Relaxed structures from a DFT study of gaseous Mo(C4H6)(CO)3; name: (butadiene)tricarbonylmolybdenum

They can include metastable forms and fragments. An ion may have rearranged or come apart. Learned potentials proposed many of the starting structures.

The neutral form of Mo(C4H6)(CO)3 (7 C, 6 H, 1 Mo and 3 O atoms, singlet), relaxed in ωB97X-D3(BJ):
17
pbc="F F F"
Mo -0.366 0.086 -0.491
C -0.842 0.307 1.721
C 0.346 -0.431 1.607
C 1.48 -0.006 0.835
C 1.525 1.193 0.108
H -0.829 1.407 1.705
H -1.692 -0.132 2.246
H 0.357 -1.467 1.956
H 2.258 -0.755 0.662
H 2.386 1.395 -0.532
H 0.996 2.09 0.463
C -0.059 0.62 -2.418
O 0.134 0.91 -3.509
C -0.062 -1.732 -1.043
O 0.133 -2.828 -1.358
C -2.329 -0.23 -0.873
O -3.437 -0.426 -1.081

The cation of Mo(C4H6)(CO)3 (7 C, 6 H, 1 Mo and 3 O atoms, charge +1, doublet), relaxed in ωB97X-D3(BJ):
17
pbc="F F F"
Mo -0.293 -0.031 -0.447
C -0.847 0.23 1.69
C 0.412 -0.387 1.724
C 1.543 0.036 0.954
C 1.536 1.122 0.067
H -0.936 1.318 1.504
H -1.682 -0.195 2.251
H 0.493 -1.369 2.202
H 2.386 -0.661 0.913
H 2.417 1.339 -0.541
H 0.892 2.002 0.259
C -0.14 0.686 -2.394
O -0.065 1.076 -3.452
C -0.059 -1.903 -1.133
O 0.082 -2.963 -1.512
C -2.319 -0.127 -0.911
O -3.418 -0.174 -1.172

The anion of Mo(C4H6)(CO)3 (7 C, 6 H, 1 Mo and 3 O atoms, charge -1, doublet), relaxed in ωB97X-D3(BJ):
17
pbc="F F F"
Mo 0.045 0.048 -0.67
C -0.002 1.607 1.047
C -0.641 0.408 1.48
C 0.066 -0.828 1.44
C 1.412 -0.865 0.97
H 1.052 1.782 1.298
H -0.608 2.516 0.983
H -1.711 0.392 1.709
H -0.486 -1.751 1.641
H 1.883 -1.845 0.848
H 2.105 -0.06 1.243
C -0.526 1.432 -1.962
O -0.881 2.264 -2.697
C 0.95 -1.036 -2.057
O 1.489 -1.702 -2.847
C -1.578 -0.894 -1.087
O -2.567 -1.467 -1.34
